Relaxed structures: Fm-3m Al(100) on Im-3m Cr(100)

9 cells of Al(100) on 8 of Cr(100), with [01-1] along [011]; the film is strained by −1.1% and −1.1% in the plane and +1.3% along its normal. The learned potential PET-MAD placed the film on the substrate, for up to three pairs of terminations. DFT then relaxed up to 6 Å on each side of the interface, with the rest of the substrate held and the rest of the film rigid, and the same atoms of each slab alone.

The interface (Al54Cr64), relaxed in r2SCAN+rVV10:
118
Lattice="5.9016 5.9016 0 -5.9016 5.9016 0 0 0 35.84" pbc="T T F"
Cr -1.475 1.475 6.559
Cr 1.475 1.475 6.559
Cr -4.426 4.426 6.559
Cr -1.475 4.426 6.559
Cr 1.475 4.426 6.559
Cr 4.426 4.426 6.559
Cr -1.475 7.377 6.559
Cr 1.475 7.377 6.559
Cr 0 0 8.035
Cr -2.951 2.951 8.035
Cr 0 2.951 8.035
Cr 2.951 2.951 8.035
Cr -2.951 5.902 8.035
Cr 0 5.902 8.035
Cr 2.951 5.902 8.035
Cr 0 8.852 8.035
Cr -1.475 1.475 9.51
Cr 1.475 1.475 9.51
Cr -4.426 4.426 9.51
Cr -1.475 4.426 9.51
Cr 1.475 4.426 9.51
Cr 4.426 4.426 9.51
Cr -1.475 7.377 9.51
Cr 1.475 7.377 9.51
Cr 0 0 10.985
Cr -2.951 2.951 10.985
Cr 0 2.951 10.985
Cr 2.951 2.951 10.985
Cr -2.951 5.902 10.985
Cr 0 5.902 10.985
Cr 2.951 5.902 10.985
Cr 0 8.852 10.985
Cr 1.475 1.476 12.469
Cr -4.426 4.427 12.469
Cr -1.476 4.427 12.469
Cr 1.477 4.428 12.461
Cr 4.425 4.428 12.461
Cr -1.476 7.377 12.469
Cr 1.477 7.376 12.461
Cr 4.425 7.376 12.461
Cr -0.001 0.001 13.932
Cr -2.951 2.95 13.932
Cr -0.001 2.952 13.918
Cr 2.95 2.951 13.931
Cr 0.001 5.903 13.932
Cr 0 8.853 13.918
Cr -2.951 5.902 13.951
Cr 2.951 5.901 13.957
Cr 1.473 1.478 15.445
Cr -4.427 4.426 15.444
Cr -1.475 4.426 15.443
Cr 1.48 4.432 15.434
Cr 4.421 4.432 15.433
Cr -1.475 7.379 15.444
Cr 1.48 7.373 15.438
Cr 4.421 7.373 15.435
Cr -0.001 2.954 16.784
Cr -0.003 8.856 16.783
Cr -2.952 2.984 16.858
Cr -5.869 5.902 16.854
Cr -2.951 5.903 16.925
Cr -0.033 5.903 16.857
Cr -2.951 8.82 16.853
Cr 2.95 5.903 17.076
Al 1.159 1.797 18.798
Al -1.116 4.071 18.839
Al -1.151 7.714 18.811
Al 1.126 9.992 18.823
Al 2.948 3.972 19.18
Al 1.017 5.907 19.187
Al 4.882 5.908 19.183
Al 2.948 7.838 19.19
Al -2.941 5.882 19.477
Al -0.956 1.988 21.07
Al 0.963 3.906 21.068
Al -4.958 5.9 21.143
Al -0.937 5.899 21.149
Al -2.949 7.906 21.14
Al 0.959 7.891 21.072
Al -0.958 9.809 21.064
Al -2.95 3.886 21.153
Al 2.953 5.898 21.182
Al 0.985 1.966 23.07
Al -0.979 3.929 23.073
Al 2.954 3.93 23.084
Al -2.949 5.899 23.073
Al 0.987 5.897 23.085
Al 4.92 5.897 23.085
Al -0.981 7.868 23.071
Al 2.953 7.863 23.086
Al 0.982 9.831 23.072
Al -0.981 1.964 25.063
Al -2.949 3.931 25.063
Al 0.986 3.931 25.063
Al -4.916 5.898 25.063
Al -0.981 5.898 25.063
Al 2.953 5.898 25.063
Al -2.948 7.865 25.063
Al 0.986 7.865 25.063
Al -0.981 9.832 25.063
Al 0.985 1.963 27.094
Al -0.982 3.93 27.094
Al 2.953 3.93 27.094
Al -2.949 5.897 27.094
Al 0.985 5.897 27.094
Al 4.92 5.897 27.094
Al -0.982 7.865 27.094
Al 2.953 7.865 27.094
Al 0.985 9.832 27.094
Al -0.98 1.962 29.14
Al -2.947 3.929 29.14
Al 0.987 3.929 29.14
Al -4.915 5.896 29.14
Al -0.98 5.896 29.14
Al 2.954 5.896 29.14
Al -2.947 7.863 29.14
Al 0.987 7.863 29.14
Al -0.98 9.831 29.14

The strained slab of Fm-3m Al(100) alone (Al54), relaxed in r2SCAN+rVV10:
54
Lattice="5.9016 5.9016 0 -5.9016 5.9016 0 0 0 24" pbc="T T F"
Al 0.978 1.982 7.11
Al -0.989 3.949 7.11
Al 2.945 3.949 7.11
Al -2.957 5.916 7.11
Al 0.978 5.916 7.11
Al 4.912 5.916 7.11
Al -0.989 7.883 7.11
Al 2.945 7.883 7.11
Al 0.978 9.851 7.11
Al -0.989 1.982 9.08
Al -2.957 3.949 9.08
Al 0.978 3.949 9.08
Al -4.924 5.916 9.08
Al -0.989 5.916 9.08
Al 2.945 5.916 9.08
Al -2.957 7.883 9.08
Al 0.978 7.883 9.08
Al -0.989 9.851 9.08
Al 0.978 1.982 10.997
Al -0.989 3.949 10.997
Al 2.945 3.949 10.997
Al -2.957 5.916 10.997
Al 0.978 5.916 10.997
Al 4.912 5.916 10.997
Al -0.989 7.884 10.997
Al 2.945 7.884 10.997
Al 0.978 9.851 10.997
Al -0.99 1.982 13.016
Al -2.957 3.949 13.016
Al 0.977 3.949 13.016
Al -4.924 5.917 13.016
Al -0.99 5.917 13.016
Al 2.944 5.916 13.016
Al -2.957 7.884 13.016
Al 0.977 7.884 13.016
Al -0.99 9.851 13.016
Al 0.977 1.981 15.048
Al -0.99 3.949 15.048
Al 2.944 3.949 15.048
Al -2.957 5.916 15.048
Al 0.977 5.916 15.048
Al 4.911 5.916 15.048
Al -0.99 7.883 15.048
Al 2.944 7.883 15.048
Al 0.977 9.85 15.048
Al -0.989 1.98 17.093
Al -2.956 3.947 17.093
Al 0.978 3.947 17.093
Al -4.923 5.915 17.093
Al -0.989 5.915 17.093
Al 2.946 5.915 17.093
Al -2.956 7.882 17.093
Al 0.978 7.882 17.093
Al -0.989 9.849 17.093
